Relaxed structures from a DFT study of these cases:
- N on O's site near the interface of amorphous Al2O3 on amorphous InGaZnO4
- N on O's site with added H near the interface of amorphous Al2O3 on amorphous InGaZnO4

They can include metastable forms and reference structures, such as a clean host or a free molecule. Learned potentials proposed many of the starting structures, and made any amorphous part.

A periodic cell (Al52Ga20HIn20NO157Zn20, charge +1, net moment 1 μB), relaxed in r2SCAN:
271
Lattice="11 0 0 0 11 0 0 0 25.6374" pbc="T T T"
O 7.577 9.48 0.227
O 0.282 9.915 0.242
Ga 8.306 3.745 0.312
In 2.58 3.947 0.502
Zn 6.946 0.25 0.679
Zn 3.554 0.542 0.684
O 5.711 7.186 0.658
In 9.415 9.086 1.047
Ga 5.702 5.3 1.069
O 8.98 5.319 1.093
In 3.587 7.514 1.078
O 1.4 7.718 1.137
O 5.855 3.228 1.173
In 10.958 6.139 1.162
O 3.848 5.384 1.329
O 9.093 2.655 1.61
Zn 10.997 2.893 1.64
O 3.345 9.829 1.623
O 0.419 0.968 1.745
O 3.092 2.197 1.657
Zn 1.469 9.641 1.836
O 0.942 4.471 2.179
O 5.836 0.283 2.365
O 9.646 7.538 2.528
O 8.8 10.594 2.469
Ga 5.801 2.117 2.567
O 6.409 5.556 2.858
Zn 8.462 5.802 2.946
Ga 10.372 0.304 3.084
O 4.314 7.706 3.085
Ga 2.852 2.022 3.452
Zn 8.866 2.877 3.507
O 0.402 9.726 3.493
In 4.277 9.89 3.509
O 1.054 6.711 3.708
O 7.164 2.106 3.821
O 4.605 2.693 3.888
Zn 4.991 4.702 3.954
Ga 1.345 4.871 3.971
Ga 10.735 7.975 3.96
In 7.386 10.921 4.125
O 2.927 0.384 4.247
Zn 2.879 7.116 4.239
O 9.383 4.548 4.258
In 6.059 7.324 4.264
O 1.635 3.012 4.361
O 10.116 1.46 4.492
O 6.031 9.389 4.486
O 3.215 5.192 4.573
O 7.949 6.894 4.991
Zn 1.583 10.163 5.03
O 2.952 8.824 5.111
Ga 5.757 2.442 5.474
O 6.191 4.255 5.518
O 8.761 10.07 5.498
Zn 0.135 2.961 5.649
O 10.662 8.136 5.761
O 6.62 0.914 5.934
O 0.867 4.92 5.913
In 8.301 4.988 5.956
O 5.085 6.82 6.105
In 2.811 4.084 6.4
In 9.797 0.545 6.489
O 4.175 2.377 6.571
In 8.672 8.234 6.576
Zn 0.285 6.549 6.716
O 0.858 10.746 6.742
In 3.916 8.299 6.885
Zn 2.771 0.952 6.958
O 9.738 2.643 7.02
O 1.522 2.542 7.165
O 4.194 10.409 7.217
Zn 5.682 5.384 7.328
O 9.408 6.307 7.388
O 1.757 7.687 7.598
In 6.416 10.814 7.636
O 7.44 4.417 7.784
O 7.048 8.799 7.797
Ga 0.85 9.305 7.928
O 8.464 0.407 8.144
O 4.035 4.526 8.08
In 8.104 2.547 8.515
Ga 4.43 2.687 8.521
O 6.094 1.859 8.632
O 10.155 9.049 8.638
In 0.231 3.086 8.755
O 3.337 1.164 9.036
Zn 8.524 5.519 9.019
O 4.173 8.34 9.008
Ga 3.909 10.268 9.086
O 5.967 6.112 9.244
O 1.999 9.809 9.369
O 10.919 1.149 9.49
Zn 2.308 7.445 9.483
In 6.276 8.147 9.64
O 9.442 3.822 9.65
O 5.692 10.375 9.791
Zn 1.645 0.643 9.988
O 1.693 3.88 10.001
In 9.378 10.916 10.001
Ga 10.019 7.883 10.126
Ga 4.72 5.194 10.215
O 8.342 7.063 10.231
O 4.537 3.344 10.368
O 0.533 6.901 10.36
Zn 6.119 1.266 10.541
O 8.072 1.492 10.571
O 3.277 6.355 10.729
H 2.691 9.62 11.054
Ga 2.877 2.987 11.191
O 9.79 9.348 11.296
In 1.149 5.275 11.592
O 2.186 1.357 11.68
In 9.203 2.805 11.73
N 3.181 9.736 11.948
O 5.51 5.724 11.991
Zn 7.608 6.233 11.956
O 5.75 8.428 11.964
Ga 4.347 7.17 12.054
O 5.26 1.221 12.232
O 10.981 3.609 12.266
O 8.162 4.499 12.408
Zn 5.002 10.333 12.377
O 2.826 4.228 12.523
O 10.124 1.015 12.73
Ga 0.938 1.244 13.035
Ga 9.763 8.94 13.094
O 8.251 7.765 13.162
O 3.271 7.449 13.449
O 0.491 8.241 13.446
Ga 2.171 9.122 13.436
Zn 4.36 4.685 13.474
O 0.531 5.597 13.612
Ga 5.987 1.971 13.703
O 7.829 2.144 13.753
Ga 6.66 8.423 13.776
O 6.227 10.181 14.048
O 1.429 10.761 14.015
O 5.914 3.772 14.056
Al 0.069 3.966 14.068
Al 7.778 4.037 14.066
O 1.016 2.495 14.332
O 9.462 9.91 14.594
Al 0.59 6.934 14.665
In 9.342 1.037 14.786
O 9.445 3.778 14.849
O 7.468 5.579 15.019
O 3.074 9.223 15.136
O 5.715 7.607 15.215
O 4.137 5.693 15.286
Al 3.652 7.509 15.322
O 5.33 1.425 15.385
O 1.983 6.757 15.679
O 10.178 7.212 15.65
Al 1.936 10.443 15.734
Al 6.189 10.904 15.676
O 3.098 3.402 15.816
Al 5.833 5.679 15.819
Al 1.422 2.516 16.082
O 0.682 4.264 16.052
Al 2.458 5.043 16.071
Al 8.602 6.482 16.095
Al 9.814 8.966 16.068
O 7.833 0.276 16.22
O 2.282 1.013 16.337
Al 4.607 2.741 16.421
O 8.165 8.256 16.353
O 0.437 9.665 16.412
O 10.547 1.86 16.463
Al 9.812 3.55 16.669
O 5.742 4.102 16.781
O 5.511 9.736 16.794
Al 6.504 8.22 16.948
O 8.067 2.771 17.23
O 8.912 5.111 17.197
O 6.668 6.395 17.346
O 3.954 7.647 17.287
Al 7.278 4.278 17.636
O 2.709 10.147 17.694
Al 7.898 1.117 17.776
O 2.518 5.212 17.841
O 4.302 1.939 17.946
Al 4.174 9.298 17.857
O 1.54 2.588 18.067
Al 0.965 9.572 18.122
Al 2.636 1.062 18.17
Al 2.737 6.865 18.351
O 10.311 3.499 18.495
O 6.48 0.512 18.648
Al 1.161 4.304 18.65
O 1.372 7.931 18.567
O 10.186 9.084 18.605
Al 10.886 1.784 18.659
O 6.739 8.49 18.722
O 0.874 0.21 18.845
O 9.324 0.801 18.761
O 0.114 5.735 18.891
Al 9.456 5.03 19.219
Al 7.202 6.774 19.151
O 7.46 4.726 19.334
O 8.939 6.817 19.321
Al 10.69 7.423 19.288
Al 5.122 1.502 19.485
O 4.544 9.334 19.636
Al 9.472 10.299 19.682
Al 6.376 9.958 19.804
O 3.337 0.879 19.899
O 3.463 6.731 19.956
O 5.948 6.378 20.349
O 1.884 4.245 20.35
O 0.447 1.922 20.459
O 5.993 2.79 20.463
O 7.984 10.172 20.527
Al 0.97 0.204 20.736
Al 6.152 4.613 20.794
Al 4.847 7.755 20.751
O 5.566 0.34 20.888
O 9.772 4.7 20.949
O 2.054 9.753 20.851
O 0.103 7.465 21.015
Al 3.751 10.457 20.962
Al 2.955 5.471 21.075
O 10.437 10.383 21.106
Al 1.305 3.001 21.486
O 6.201 8.767 21.466
O 4.383 4.567 21.643
Al 6.602 1.648 21.828
Al 0.061 5.774 21.827
Al 1.659 8.17 21.781
O 3.615 8.254 22.01
O 1.832 6.283 22.169
Al 7.587 9.607 22.153
O 8.267 2.335 22.258
O 7.189 4.851 22.304
Al 8.871 4.187 22.396
O 1.004 0.472 22.549
O 2.698 2.455 22.507
O 0.45 3.983 22.645
O 3.867 10.929 22.771
Al 4.148 3.366 22.925
Al 10.608 10.243 22.889
O 6.987 0.098 23.019
O 9.061 9.075 23.005
O 5.613 2.39 23.136
O 9.788 5.931 23.101
Al 2.474 0.856 23.319
O 0.768 8.857 23.283
O 5.028 6.441 23.603
Al 4.151 7.913 23.637
Al 6.583 5.759 23.71
Al 9.284 7.457 23.769
Al 5.35 10.831 23.753
Al 8.71 1.72 23.878
O 10.003 0.531 24.202
O 9.321 3.536 24.21
O 7.584 7.163 24.198
Al 0.106 3.941 24.338
O 5.366 9.124 24.256
O 4.065 3.477 24.694
O 2.838 8.057 24.774
O 2.154 0.535 24.979
Al 5.72 2.646 25.024
Al 1.052 8.395 25.016
O 6.701 4.607 25.096
O 5.203 0.81 25.244
O 7.508 1.952 25.188
O 1.007 5.155 25.217
O 10.275 7.661 25.235
Al 6.564 8.221 25.204
O 0.596 2.582 25.35
Al 0.448 0.748 25.509

A periodic cell (Al52Ga20HIn20NO157Zn20, charge +1, net moment 1 μB), relaxed in r2SCAN:
271
Lattice="11 0 0 0 11 0 0 0 25.6374" pbc="T T T"
O 7.577 9.482 0.227
O 0.281 9.918 0.246
Ga 8.299 3.753 0.319
In 2.576 3.946 0.505
Zn 6.947 0.255 0.676
Zn 3.55 0.541 0.681
O 5.705 7.187 0.657
Ga 5.696 5.301 1.077
O 8.975 5.327 1.099
In 3.579 7.512 1.08
O 1.394 7.72 1.139
In 9.415 9.087 1.055
O 5.853 3.228 1.175
In 10.957 6.14 1.173
O 3.842 5.384 1.325
O 9.084 2.659 1.611
Zn 10.988 2.892 1.645
O 3.347 9.817 1.602
O 3.091 2.198 1.653
O 0.415 0.97 1.75
Zn 1.47 9.643 1.845
O 0.937 4.465 2.19
O 5.836 0.284 2.355
O 9.654 7.542 2.537
O 8.806 10.598 2.469
Ga 5.8 2.116 2.572
O 6.399 5.553 2.865
Zn 8.457 5.81 2.954
Ga 10.379 0.3 3.097
O 4.302 7.699 3.088
Ga 2.849 2.017 3.449
Zn 8.862 2.872 3.512
O 0.412 9.726 3.507
In 4.277 9.878 3.493
O 1.056 6.704 3.72
O 7.161 2.096 3.827
O 4.602 2.68 3.896
Zn 4.986 4.694 3.967
Ga 1.337 4.862 3.986
Ga 10.745 7.977 3.973
In 7.385 10.916 4.121
O 2.92 0.36 4.191
O 9.375 4.545 4.257
Zn 2.88 7.11 4.267
In 6.046 7.322 4.273
O 1.639 2.998 4.378
O 10.113 1.461 4.502
O 6.031 9.387 4.471
O 3.208 5.18 4.58
O 7.944 6.891 4.984
Zn 1.607 10.176 5.048
O 2.962 8.822 5.132
Ga 5.746 2.422 5.49
O 6.178 4.239 5.528
O 8.771 10.05 5.473
Zn 0.148 2.933 5.681
O 10.671 8.124 5.777
O 6.632 0.902 5.948
O 0.86 4.896 5.924
In 8.294 4.993 5.951
O 5.071 6.812 6.101
In 2.809 4.054 6.401
In 9.782 0.517 6.485
O 4.166 2.339 6.588
In 8.678 8.225 6.575
Zn 0.295 6.532 6.739
O 0.849 10.743 6.756
In 3.899 8.278 6.921
Zn 2.767 0.92 7.075
O 9.775 2.593 7.069
O 1.534 2.517 7.206
Zn 5.674 5.37 7.321
O 4.164 10.389 7.293
O 9.404 6.298 7.388
O 1.757 7.673 7.62
In 6.391 10.806 7.653
O 7.455 4.394 7.773
O 7.051 8.797 7.772
Ga 0.836 9.284 7.915
O 4.027 4.507 8.073
O 8.478 0.39 8.166
In 8.097 2.531 8.503
Ga 4.431 2.682 8.536
O 6.088 1.849 8.626
O 10.148 9.041 8.643
In 0.247 3.021 8.805
Zn 8.517 5.509 9.016
O 4.219 8.293 9.029
O 3.356 1.146 9.131
O 5.983 6.099 9.208
Ga 3.913 10.194 9.187
O 1.994 9.747 9.376
Zn 2.268 7.57 9.572
In 6.341 8.135 9.631
O 10.976 1.147 9.694
O 9.439 3.807 9.67
O 5.726 10.362 9.791
In 9.372 10.936 10.044
Zn 1.7 0.507 10.124
O 1.692 3.841 10.052
Ga 10.006 7.883 10.134
Ga 4.705 5.251 10.204
O 8.332 7.062 10.222
O 4.583 3.383 10.372
O 0.503 6.896 10.395
Zn 6.089 1.241 10.536
O 8.03 1.508 10.56
O 3.205 6.321 10.704
Ga 2.956 2.988 11.193
O 9.771 9.344 11.306
In 1.229 5.288 11.585
In 9.084 2.877 11.705
O 2.205 1.395 11.756
N 3.417 9.31 11.843
O 5.446 5.871 11.928
Ga 4.264 7.437 11.879
O 5.945 8.426 11.939
Zn 7.517 6.307 11.951
O 5.214 1.226 12.229
O 10.979 3.501 12.305
O 8.17 4.591 12.425
Zn 4.995 10.323 12.385
O 2.823 4.193 12.567
O 10.007 1.002 12.676
Ga 0.686 1.704 12.727
Ga 9.774 8.958 13.103
O 8.312 7.754 13.234
Ga 2.273 9.057 13.319
Zn 4.375 4.9 13.386
O 3.345 7.329 13.459
O 0.544 8.321 13.474
O 0.448 5.62 13.55
H 2.379 0.424 13.688
Ga 5.935 2.044 13.671
O 7.788 2.197 13.731
Ga 6.685 8.426 13.759
O 1.628 10.852 13.916
O 5.883 3.85 14.001
O 6.241 10.185 14.042
Al 7.752 4.077 14.063
Al 0.057 4.011 14.154
O 0.925 2.452 14.351
Al 0.606 6.953 14.626
O 9.516 9.952 14.604
In 9.324 1.076 14.768
O 9.415 3.776 14.868
O 7.474 5.592 15.035
O 3.101 9.2 15.076
O 5.737 7.608 15.219
O 4.146 5.683 15.328
Al 3.677 7.489 15.305
O 5.311 1.448 15.352
O 1.989 6.745 15.642
O 10.205 7.226 15.634
Al 6.183 10.927 15.651
O 3.075 3.389 15.812
Al 5.84 5.684 15.823
Al 2.007 10.393 15.767
O 0.682 4.283 15.998
Al 1.407 2.509 16.077
Al 2.474 5.042 16.061
Al 8.631 6.495 16.077
Al 9.838 8.975 16.066
O 7.821 0.32 16.199
O 2.276 1.002 16.31
Al 4.599 2.755 16.405
O 8.189 8.261 16.359
O 0.476 9.665 16.377
O 10.533 1.872 16.491
Al 9.769 3.544 16.693
O 5.749 4.097 16.769
O 5.519 9.75 16.777
Al 6.517 8.226 16.928
O 8.915 5.13 17.201
O 8.062 2.794 17.257
O 3.949 7.652 17.279
O 6.661 6.395 17.359
Al 7.269 4.31 17.642
O 2.726 10.136 17.648
Al 7.893 1.129 17.773
O 2.502 5.217 17.832
O 4.303 1.94 17.928
Al 4.197 9.294 17.853
O 1.54 2.597 18.044
Al 0.971 9.575 18.105
Al 2.639 1.073 18.153
Al 2.737 6.868 18.345
O 10.317 3.513 18.497
O 6.48 0.518 18.642
Al 10.884 1.786 18.633
O 1.374 7.939 18.558
O 10.19 9.096 18.569
Al 1.156 4.309 18.657
O 6.732 8.503 18.708
O 0.892 0.215 18.819
O 9.324 0.8 18.75
O 0.113 5.746 18.892
Al 9.452 5.047 19.223
Al 7.199 6.79 19.151
O 7.465 4.741 19.342
O 8.938 6.837 19.325
Al 10.692 7.434 19.283
Al 5.124 1.51 19.474
O 4.539 9.34 19.631
Al 9.468 10.298 19.668
Al 6.374 9.964 19.802
O 3.339 0.882 19.878
O 3.458 6.732 19.952
O 1.881 4.244 20.349
O 5.945 6.388 20.349
O 0.452 1.924 20.436
O 5.993 2.798 20.456
O 7.985 10.173 20.52
Al 0.973 0.208 20.721
Al 6.151 4.622 20.797
Al 4.84 7.759 20.753
O 2.059 9.76 20.842
O 5.562 0.349 20.879
O 9.772 4.71 20.949
O 0.105 7.478 21.008
Al 3.753 10.47 20.954
Al 2.95 5.474 21.074
O 10.444 10.379 21.086
Al 1.296 2.999 21.484
O 6.196 8.777 21.456
O 4.38 4.571 21.64
Al 6.599 1.656 21.827
Al 0.057 5.785 21.826
Al 1.659 8.178 21.781
O 3.609 8.253 22.011
Al 7.584 9.612 22.149
O 1.826 6.285 22.165
O 8.267 2.341 22.257
O 7.188 4.858 22.305
Al 8.871 4.196 22.398
O 1.001 0.483 22.532
O 2.695 2.46 22.501
O 0.44 3.981 22.645
O 3.864 10.934 22.763
Al 4.144 3.372 22.925
Al 10.607 10.25 22.878
O 6.978 0.1 23.009
O 9.06 9.081 22.995
O 5.61 2.399 23.131
O 9.784 5.942 23.098
Al 2.469 0.861 23.313
O 0.768 8.868 23.28
O 5.025 6.44 23.596
Al 4.145 7.911 23.639
Al 6.58 5.763 23.714
Al 9.28 7.466 23.771
Al 5.344 10.831 23.751
Al 8.713 1.731 23.88
O 10.003 0.535 24.193
O 9.317 3.545 24.211
O 7.579 7.17 24.196
Al 0.103 3.941 24.341
O 5.361 9.124 24.253
O 4.06 3.478 24.692
O 2.829 8.05 24.771
O 2.148 0.537 24.973
Al 5.716 2.648 25.025
Al 1.046 8.399 25.018
O 6.697 4.61 25.099
O 5.197 0.814 25.237
O 7.505 1.954 25.184
O 1.001 5.154 25.223
O 10.271 7.667 25.234
Al 6.56 8.226 25.207
O 0.588 2.581 25.353
Al 0.445 0.748 25.513

A periodic cell (Al52Ga20HIn20NO157Zn20, charge +1, net moment 1 μB), relaxed in r2SCAN:
271
Lattice="11 0 0 0 11 0 0 0 25.6374" pbc="T T T"
O 7.572 9.482 0.231
Ga 8.291 3.755 0.321
O 0.278 9.919 0.254
In 2.568 3.95 0.492
Zn 6.938 0.256 0.661
Zn 3.537 0.544 0.658
O 5.693 7.2 0.675
Ga 5.689 5.306 1.065
O 8.957 5.332 1.11
In 3.556 7.503 1.093
O 1.379 7.72 1.146
In 9.411 9.09 1.059
O 5.856 3.221 1.175
In 10.937 6.144 1.158
O 3.837 5.377 1.328
O 3.078 2.204 1.632
O 9.074 2.66 1.616
Zn 10.982 2.898 1.648
O 3.343 9.819 1.578
O 0.407 0.974 1.755
Zn 1.468 9.644 1.856
O 0.912 4.487 2.201
O 5.845 0.285 2.353
O 9.673 7.546 2.541
O 8.813 10.591 2.485
Ga 5.805 2.115 2.574
O 6.38 5.55 2.853
Zn 8.454 5.817 2.97
Ga 10.386 0.29 3.109
O 4.246 7.711 3.107
Ga 2.84 2.02 3.426
Zn 8.854 2.86 3.512
O 0.441 9.738 3.542
In 4.28 9.89 3.461
O 1.087 6.737 3.777
O 7.151 2.089 3.859
O 4.592 2.674 3.887
Zn 4.955 4.687 3.939
Ga 1.339 4.888 3.987
Ga 10.758 7.994 3.98
O 2.911 0.355 4.14
In 7.372 10.908 4.131
In 6.021 7.311 4.232
O 9.362 4.529 4.266
O 1.656 3.016 4.374
Zn 2.89 7.148 4.384
O 10.114 1.455 4.513
O 6.02 9.374 4.45
O 3.202 5.198 4.595
O 7.921 6.867 4.936
Zn 1.632 10.239 5.103
O 3.003 8.887 5.218
Ga 5.747 2.416 5.478
O 6.151 4.245 5.498
O 8.773 10.05 5.451
Zn 0.13 2.908 5.647
O 10.622 8.099 5.785
O 0.829 4.874 5.934
In 8.256 4.969 5.943
O 6.544 0.848 5.96
O 5.083 6.873 6.098
In 2.786 4.016 6.374
In 9.778 0.49 6.504
In 8.615 8.216 6.512
O 4.191 2.342 6.617
Zn 0.217 6.505 6.721
O 0.807 10.699 6.802
In 3.995 8.388 6.964
O 9.76 2.577 7.068
O 1.508 2.466 7.176
Zn 2.817 0.966 7.294
Zn 5.66 5.413 7.285
O 9.313 6.303 7.39
O 1.735 7.634 7.63
O 7.406 4.329 7.742
O 7.001 8.822 7.718
O 4.075 10.453 7.667
In 6.306 10.84 7.737
O 4.009 4.597 7.989
Ga 0.859 9.257 7.98
O 8.46 0.376 8.179
In 8.1 2.512 8.532
Ga 4.536 2.842 8.499
O 6.086 1.827 8.673
In 0.202 3.074 8.75
O 10.175 9.059 8.73
Zn 8.408 5.513 9.027
O 4.3 8.111 9.029
O 6.159 6.08 9.214
O 3.256 1.666 9.339
Zn 2.26 7.109 9.398
O 1.977 9.815 9.413
In 6.462 8.127 9.612
Ga 3.893 9.837 9.616
O 9.4 3.827 9.659
O 10.938 1.245 9.773
O 1.639 3.986 9.932
O 5.775 10.294 9.886
Zn 1.687 0.61 9.961
In 9.392 10.911 10.036
Ga 10.068 7.895 10.214
O 4.777 3.512 10.34
Ga 4.917 5.331 10.33
O 8.371 7.103 10.279
O 0.518 6.824 10.408
Zn 6.089 1.262 10.578
O 8.043 1.477 10.611
O 3.32 6.298 10.718
Ga 2.997 3.061 10.85
O 9.806 9.369 11.367
In 1.183 5.211 11.645
N 3.495 9.431 11.623
O 2.244 1.427 11.74
In 9.196 2.83 11.707
Ga 4.252 7.461 11.915
O 5.538 5.972 12.021
Zn 7.645 6.303 12.036
H 3.034 1.01 12.137
O 5.877 8.513 12.062
O 5.116 1.225 12.249
O 0.009 3.524 12.32
O 2.898 4.121 12.381
O 8.187 4.536 12.409
Zn 5.164 10.316 12.427
O 10.058 1.002 12.78
Ga 0.838 1.312 13.038
Ga 9.829 9.003 13.177
Ga 2.336 9.122 13.245
O 8.33 7.787 13.251
Zn 4.335 4.846 13.366
O 3.274 7.386 13.439
O 0.58 8.302 13.416
O 0.537 5.596 13.632
Ga 5.902 2.043 13.69
O 7.752 2.165 13.745
O 1.614 10.798 13.803
Ga 6.729 8.439 13.852
O 5.873 3.851 13.975
Al 7.753 4.045 14.047
Al 0.063 3.971 14.127
O 6.319 10.219 14.094
O 1.004 2.485 14.374
Al 0.642 6.994 14.631
O 9.518 9.944 14.7
In 9.272 1.07 14.821
O 9.42 3.747 14.857
O 7.48 5.586 15.011
O 3.159 9.258 15.035
O 5.731 7.606 15.231
O 4.132 5.698 15.273
Al 3.661 7.521 15.29
O 5.297 1.453 15.37
O 10.232 7.249 15.64
Al 1.981 10.465 15.565
O 1.997 6.783 15.687
Al 6.185 10.95 15.702
O 3.078 3.413 15.827
Al 5.83 5.686 15.793
O 0.669 4.274 16.047
Al 8.659 6.496 16.034
Al 1.423 2.52 16.11
Al 2.462 5.063 16.065
Al 9.867 8.981 16.199
O 7.814 0.343 16.251
O 2.272 0.994 16.302
O 8.178 8.235 16.344
O 0.557 9.662 16.324
Al 4.593 2.767 16.418
O 10.537 1.872 16.503
Al 9.797 3.562 16.689
O 5.75 4.103 16.741
O 5.544 9.742 16.793
Al 6.518 8.204 16.943
O 8.928 5.149 17.182
O 8.064 2.824 17.268
O 3.953 7.669 17.275
O 6.638 6.372 17.362
Al 7.267 4.352 17.621
O 2.783 10.183 17.721
Al 7.887 1.171 17.808
O 2.517 5.226 17.836
O 4.306 1.95 17.936
Al 4.22 9.302 17.864
Al 1.052 9.605 18.034
Al 2.656 1.054 18.146
O 1.553 2.588 18.052
Al 2.737 6.885 18.336
O 10.157 9.105 18.403
O 10.327 3.522 18.499
O 1.374 7.967 18.545
Al 10.887 1.789 18.626
Al 1.16 4.313 18.642
O 6.473 0.531 18.653
O 6.736 8.492 18.715
O 0.873 0.203 18.808
O 9.321 0.818 18.761
O 0.122 5.758 18.865
Al 9.461 5.06 19.205
Al 7.204 6.781 19.155
Al 10.702 7.446 19.238
O 7.47 4.763 19.332
O 8.948 6.855 19.309
Al 5.119 1.523 19.485
O 4.56 9.344 19.648
Al 9.482 10.282 19.613
Al 6.382 9.966 19.802
O 3.34 0.904 19.895
O 3.454 6.745 19.947
O 1.871 4.25 20.343
O 0.45 1.914 20.428
O 5.947 6.394 20.359
O 5.998 2.811 20.457
O 8.006 10.156 20.496
Al 0.978 0.197 20.697
Al 6.153 4.63 20.799
Al 4.844 7.767 20.758
O 2.08 9.763 20.844
O 5.572 0.359 20.888
O 9.77 4.729 20.933
O 0.113 7.494 20.97
O 10.462 10.329 21.038
Al 3.762 10.485 20.95
Al 2.944 5.479 21.063
Al 1.284 3 21.473
O 6.204 8.784 21.467
O 4.373 4.578 21.639
Al 6.604 1.667 21.827
Al 0.047 5.804 21.801
Al 1.666 8.181 21.768
O 3.611 8.234 22.02
Al 7.597 9.622 22.135
O 1.811 6.284 22.154
O 8.273 2.348 22.254
O 7.194 4.861 22.306
Al 8.884 4.204 22.391
O 0.987 0.473 22.511
O 2.68 2.464 22.501
O 0.41 3.968 22.635
Al 10.608 10.24 22.849
O 3.861 10.938 22.76
Al 4.136 3.373 22.92
O 6.988 0.106 23.008
O 9.065 9.085 22.986
O 5.608 2.406 23.128
O 9.784 5.956 23.083
Al 2.454 0.856 23.297
O 0.767 8.863 23.273
O 5.026 6.438 23.622
Al 4.14 7.905 23.65
Al 6.584 5.763 23.713
Al 5.346 10.829 23.74
Al 9.275 7.472 23.767
Al 8.711 1.731 23.876
O 10.003 0.535 24.183
O 9.308 3.554 24.218
O 7.579 7.172 24.204
Al 0.096 3.936 24.335
O 5.355 9.126 24.256
O 4.057 3.48 24.688
O 2.821 8.041 24.778
O 2.132 0.538 24.956
Al 5.712 2.647 25.021
Al 1.041 8.403 25.017
O 6.691 4.613 25.102
O 5.194 0.813 25.228
O 7.503 1.955 25.18
O 0.993 5.151 25.217
O 10.265 7.671 25.231
Al 6.551 8.226 25.211
O 0.577 2.582 25.358
Al 0.433 0.748 25.511
